Relaxed surfaces of Ga2Co3Mn3 (R3m)

Miller indices refer to the conventional cell with roughly a = 4.1 Å, c = 20.0 Å. A slab's termination, or an adsorbate's site, needn't be the most stable one. Unless it was free, the lattice is the bulk crystal's, which may come from another functional.

A (11-20) slab with F added as an adsorbate (12 Co, 1 F, 8 Ga and 12 Mn atoms, net moment 28.8 μB), relaxed in r2SCAN with the first 16 atoms held:
33
Lattice="7.0873 0 0 2.3624 6.6992 0 0 0 20.4178" pbc="T T F"
Mn 2.355 4.18 5.731
Ga 4.781 3.286 5.77
Ga 7.098 0.093 5.941
Co 4.759 0.855 5.871
Mn 2.37 1.592 5.944
Co 7.072 2.535 5.896
Mn 7.038 5.086 5.86
Co 4.651 5.775 5.894
Ga 3.541 0.094 7.933
Mn 5.916 1.622 7.941
Co 3.586 2.576 7.913
Ga 1.206 3.251 7.907
Mn 5.9 4.185 7.933
Mn 3.526 5.108 7.94
Co 8.244 5.824 7.923
Co 1.189 0.833 7.956
Co 4.738 0.844 9.935
Ga 7.082 0.094 9.986
Mn 2.361 1.622 9.956
Co 7.12 2.583 9.998
Ga 4.754 3.272 10.01
Mn 2.353 4.199 9.996
Mn 7.056 5.11 9.989
Co 4.679 5.82 10.033
Ga 3.579 0.128 11.933
Co 3.502 2.504 11.935
Co 1.216 0.868 12.033
Mn 5.912 1.578 11.958
Co 8.174 5.801 12.033
Ga 1.219 3.286 12.138
Mn 5.908 4.194 12.236
Mn 3.443 5.067 12.168
F 4.641 4.518 13.684

A (11-20) slab (12 Co, 8 Ga and 12 Mn atoms, net moment 28.4 μB), relaxed in r2SCAN with the first 16 atoms held:
32
Lattice="7.0873 0 0 2.3624 6.6992 0 0 0 20.4178" pbc="T T F"
Mn 2.355 4.18 5.731
Ga 4.781 3.286 5.77
Ga 7.098 0.093 5.941
Co 4.759 0.855 5.871
Mn 2.37 1.592 5.944
Co 7.072 2.535 5.896
Mn 7.038 5.086 5.86
Co 4.651 5.775 5.894
Ga 3.541 0.094 7.933
Mn 5.916 1.622 7.941
Co 3.586 2.576 7.913
Ga 1.206 3.251 7.907
Mn 5.9 4.185 7.933
Mn 3.526 5.108 7.94
Co 8.244 5.824 7.923
Co 1.189 0.833 7.956
Ga 7.082 0.094 9.984
Co 4.73 0.834 9.959
Mn 2.371 1.623 9.976
Co 7.13 2.575 10
Ga 4.75 3.252 10.009
Mn 2.357 4.188 9.985
Mn 7.068 5.107 9.979
Co 4.698 5.826 9.999
Ga 3.55 0.102 11.98
Co 1.209 0.862 12.044
Mn 5.908 1.6 11.968
Co 3.524 2.539 12.015
Co 8.187 5.788 12.022
Ga 1.23 3.296 12.141
Mn 3.487 5.091 12.067
Mn 5.891 4.185 12.182
